Relaxed structures: C2/m Al2O3(100) on Cmcm KCuO2(010)

3 cells of Al2O3(100) on 2 of KCuO2(010), with [001] along [001]; the film is strained by −1.2% and −3.6% in the plane and +2.7% along its normal. The learned potential PET-MAD placed the film on the substrate, for up to three pairs of terminations. DFT then relaxed up to 6 Å on each side of the interface, with the rest of the substrate held and the rest of the film rigid, and the same atoms of each slab alone.

The interface (48 Al, 16 Cu, 16 K and 104 O atoms), relaxed in r2SCAN+rVV10:
184
Lattice="0 5.4063 0 -8.6021 0 0 0 0 60.48" pbc="T T F"
K -6.446 1.352 7.441
K -2.145 1.352 7.441
O -8.596 0.027 8.355
O -4.295 0.027 8.355
O -8.597 2.677 8.357
O -4.296 2.677 8.357
Cu -8.6 4.055 9.537
Cu -4.299 4.055 9.537
Cu -8.6 1.351 9.609
Cu -4.299 1.351 9.609
O -4.303 2.732 10.788
O -0.002 2.732 10.788
O -4.3 5.377 10.789
O 0.001 5.377 10.789
K -6.446 4.053 11.874
K -2.145 4.053 11.874
K -4.301 1.352 13.04
K 0 1.352 13.04
O -6.452 0.025 14.13
O -2.151 0.025 14.13
O -6.452 2.678 14.13
O -2.151 2.678 14.13
Cu -6.452 4.055 15.323
Cu -2.151 4.055 15.323
Cu -6.452 1.352 15.383
Cu -2.151 1.352 15.383
O -6.452 2.729 16.577
O -2.151 2.729 16.577
O -6.452 5.381 16.577
O -2.151 5.381 16.577
K -4.301 4.055 17.667
K 0 4.055 17.667
K -6.452 1.352 18.835
K -2.151 1.352 18.835
O -4.301 0.025 19.925
O 0 0.025 19.925
O -4.301 2.678 19.925
O 0 2.678 19.925
Cu -4.301 4.055 21.119
Cu 0 4.055 21.119
Cu -4.301 1.352 21.178
Cu 0 1.352 21.178
O -4.301 2.729 22.372
O 0 2.729 22.372
O -4.301 5.381 22.372
O 0 5.381 22.372
K -6.452 4.055 23.462
K -2.151 4.055 23.462
K -8.6 1.35 24.633
K -4.299 1.35 24.622
O -6.44 0.023 25.729
O -2.157 0.023 25.73
O -6.44 2.673 25.729
O -2.158 2.672 25.729
Cu -6.426 4.051 26.911
Cu -2.169 4.051 26.912
Cu -6.432 1.348 26.978
Cu -2.163 1.347 26.978
O -6.424 2.72 28.163
O -2.168 2.72 28.164
O -6.427 5.382 28.163
O -2.166 5.381 28.164
K -8.597 4.042 28.983
K -4.297 4.049 29.109
O -8.6 0.115 31.422
O -5.718 0.116 31.448
O -2.88 0.116 31.447
O -8.6 2.54 31.443
O -5.718 2.538 31.472
O -2.88 2.538 31.472
Al -7.153 1.324 31.628
Al -1.445 1.324 31.627
Al -4.299 1.324 31.686
Al -8.6 4.037 32.383
Al -5.733 4.037 32.39
Al -2.864 4.037 32.39
O -7.17 4.056 33.406
O -4.299 4.056 33.414
O -1.428 4.056 33.406
O -7.166 1.302 33.483
O -4.299 1.301 33.515
O -1.432 1.302 33.482
Al -8.6 1.328 34.471
Al -5.74 1.329 34.486
Al -2.858 1.329 34.486
Al -7.168 3.963 35.308
Al -4.299 3.961 35.308
Al -1.43 3.963 35.308
O -8.6 2.811 35.352
O -5.736 2.815 35.358
O -2.862 2.815 35.359
O -8.6 5.287 35.485
O -5.736 5.285 35.489
O -2.862 5.285 35.489
O -7.166 4.146 37.27
O -4.299 4.146 37.27
O -1.432 4.146 37.27
Al -8.6 0.064 37.439
Al -5.733 0.064 37.439
Al -2.865 0.064 37.439
O -7.166 1.216 37.417
O -4.299 1.216 37.417
O -1.431 1.216 37.417
Al -7.166 2.702 38.3
Al -4.299 2.702 38.3
Al -1.432 2.702 38.3
O -8.6 2.736 39.301
O -5.733 2.736 39.301
O -2.865 2.736 39.301
O -8.6 5.336 39.319
O -5.732 5.336 39.319
O -2.865 5.336 39.319
Al -7.166 5.37 40.319
Al -4.298 5.37 40.319
Al -1.431 5.37 40.319
O -7.166 1.45 41.201
O -4.299 1.45 41.201
O -1.431 1.45 41.201
Al -8.6 2.602 41.181
Al -5.732 2.602 41.181
Al -2.865 2.602 41.181
O -7.166 3.927 41.35
O -4.298 3.927 41.35
O -1.431 3.927 41.35
O -8.6 2.772 43.127
O -5.733 2.772 43.127
O -2.865 2.772 43.127
Al -7.166 4.097 43.295
Al -4.299 4.097 43.295
Al -1.432 4.097 43.295
O -8.6 5.248 43.274
O -5.732 5.248 43.274
O -2.865 5.248 43.274
Al -8.6 1.328 44.157
Al -5.733 1.328 44.157
Al -2.865 1.328 44.157
O -7.166 1.362 45.157
O -4.299 1.362 45.157
O -1.432 1.362 45.157
O -7.166 3.962 45.175
O -4.298 3.962 45.175
O -1.431 3.962 45.175
Al -8.6 3.996 46.175
Al -5.732 3.996 46.175
Al -2.865 3.996 46.175
Al -7.166 1.228 47.037
Al -4.299 1.228 47.037
Al -1.431 1.228 47.037
O -8.6 0.076 47.058
O -5.732 0.076 47.058
O -2.865 0.076 47.058
O -8.6 2.553 47.207
O -5.732 2.553 47.207
O -2.865 2.553 47.207
O -7.167 1.411 48.976
O -4.3 1.411 48.976
O -1.433 1.411 48.976
O -7.167 3.876 49.101
O -4.3 3.876 49.101
O -1.432 3.876 49.101
Al -8.601 2.731 49.17
Al -5.733 2.731 49.17
Al -2.866 2.731 49.17
Al -7.168 5.364 49.966
Al -4.3 5.364 49.966
Al -1.433 5.364 49.966
O -5.734 5.394 50.951
O -2.866 5.394 50.951
O 0.001 5.394 50.951
O -8.601 2.639 51.073
O -5.734 2.639 51.073
O -2.866 2.639 51.073
Al -7.167 2.658 52.108
Al -4.3 2.658 52.108
Al -1.433 2.658 52.108
Al -5.734 5.371 52.778
Al -2.867 5.371 52.778
Al 0 5.371 52.778
O -7.168 1.158 53.031
O -4.301 1.158 53.031
O -1.433 1.158 53.031
O -7.169 4.17 53.008
O -4.301 4.17 53.008
O -1.434 4.17 53.008

The strained slab of C2/m Al2O3(100) alone (48 Al and 72 O atoms), relaxed in r2SCAN+rVV10:
120
Lattice="0 5.4063 0 -8.6021 0 0 0 0 35.84" pbc="T T F"
O -8.6 0.132 7.122
O -5.733 0.132 7.122
O -2.866 0.132 7.122
O -8.601 2.531 7.146
O -5.733 2.532 7.146
O -2.866 2.531 7.146
Al -7.167 1.329 7.371
Al -4.3 1.328 7.371
Al -1.432 1.328 7.371
Al -8.6 4.041 8.046
Al -5.733 4.041 8.046
Al -2.866 4.041 8.046
O -7.167 4.061 9.077
O -4.299 4.06 9.077
O -1.432 4.06 9.077
O -7.167 1.306 9.198
O -4.299 1.306 9.198
O -1.432 1.306 9.198
Al -8.601 1.336 10.181
Al -5.733 1.336 10.181
Al -2.866 1.336 10.181
O -8.601 2.825 11.041
O -5.733 2.825 11.041
O -2.866 2.825 11.041
Al -7.167 3.97 10.985
Al -4.3 3.97 10.985
Al -1.432 3.97 10.985
O -8.6 5.288 11.172
O -5.733 5.288 11.172
O -2.866 5.288 11.172
O -7.167 4.147 12.952
O -4.3 4.147 12.952
O -1.432 4.147 12.952
Al -8.6 0.066 13.121
Al -5.733 0.066 13.121
Al -2.866 0.066 13.121
O -7.167 1.217 13.1
O -4.299 1.217 13.1
O -1.432 1.217 13.1
Al -7.167 2.703 13.983
Al -4.299 2.703 13.983
Al -1.432 2.703 13.983
O -8.601 2.737 14.983
O -5.733 2.737 14.983
O -2.866 2.737 14.983
O -8.6 5.337 15.001
O -5.733 5.337 15.001
O -2.865 5.337 15.001
Al -7.166 5.372 16.001
Al -4.299 5.372 16.001
Al -1.432 5.372 16.001
O -7.166 1.451 16.883
O -4.299 1.451 16.883
O -1.432 1.451 16.883
Al -8.6 2.603 16.863
Al -5.733 2.603 16.863
Al -2.865 2.603 16.863
O -7.166 3.928 17.032
O -4.299 3.928 17.032
O -1.431 3.928 17.032
O -8.601 2.774 18.809
O -5.733 2.774 18.809
O -2.866 2.774 18.809
Al -7.167 4.098 18.978
Al -4.299 4.098 18.978
Al -1.432 4.098 18.978
O -8.6 5.25 18.956
O -5.733 5.25 18.956
O -2.866 5.25 18.956
Al -8.601 1.33 19.84
Al -5.733 1.33 19.84
Al -2.866 1.33 19.84
O -7.167 1.364 20.84
O -4.299 1.364 20.84
O -1.432 1.364 20.84
O -7.166 3.964 20.858
O -4.299 3.964 20.858
O -1.432 3.964 20.858
Al -8.6 3.998 21.858
Al -5.733 3.998 21.858
Al -2.865 3.998 21.858
O -8.6 0.078 22.74
O -5.733 0.078 22.74
O -2.865 0.078 22.74
Al -7.166 1.23 22.72
Al -4.299 1.23 22.72
Al -1.432 1.23 22.72
O -8.6 2.555 22.889
O -5.732 2.555 22.889
O -2.865 2.555 22.889
O -7.168 1.413 24.658
O -4.3 1.413 24.658
O -1.433 1.413 24.658
O -7.167 3.878 24.784
O -4.3 3.878 24.784
O -1.433 3.878 24.784
Al -8.601 2.733 24.852
Al -5.734 2.733 24.852
Al -2.866 2.733 24.852
Al -7.168 5.366 25.648
Al -4.301 5.366 25.648
Al -1.433 5.366 25.648
O -5.734 5.396 26.633
O -2.867 5.396 26.633
O 0 5.396 26.633
O -5.734 2.641 26.756
O -2.867 2.641 26.756
O 0.001 2.641 26.756
Al -7.168 2.659 27.79
Al -4.3 2.659 27.79
Al -1.433 2.659 27.79
Al -5.735 5.373 28.46
Al -2.867 5.373 28.46
Al 0 5.373 28.46
O -7.168 1.16 28.714
O -4.301 1.16 28.714
O -1.434 1.16 28.714
O -7.169 4.172 28.69
O -4.302 4.172 28.69
O -1.434 4.172 28.69
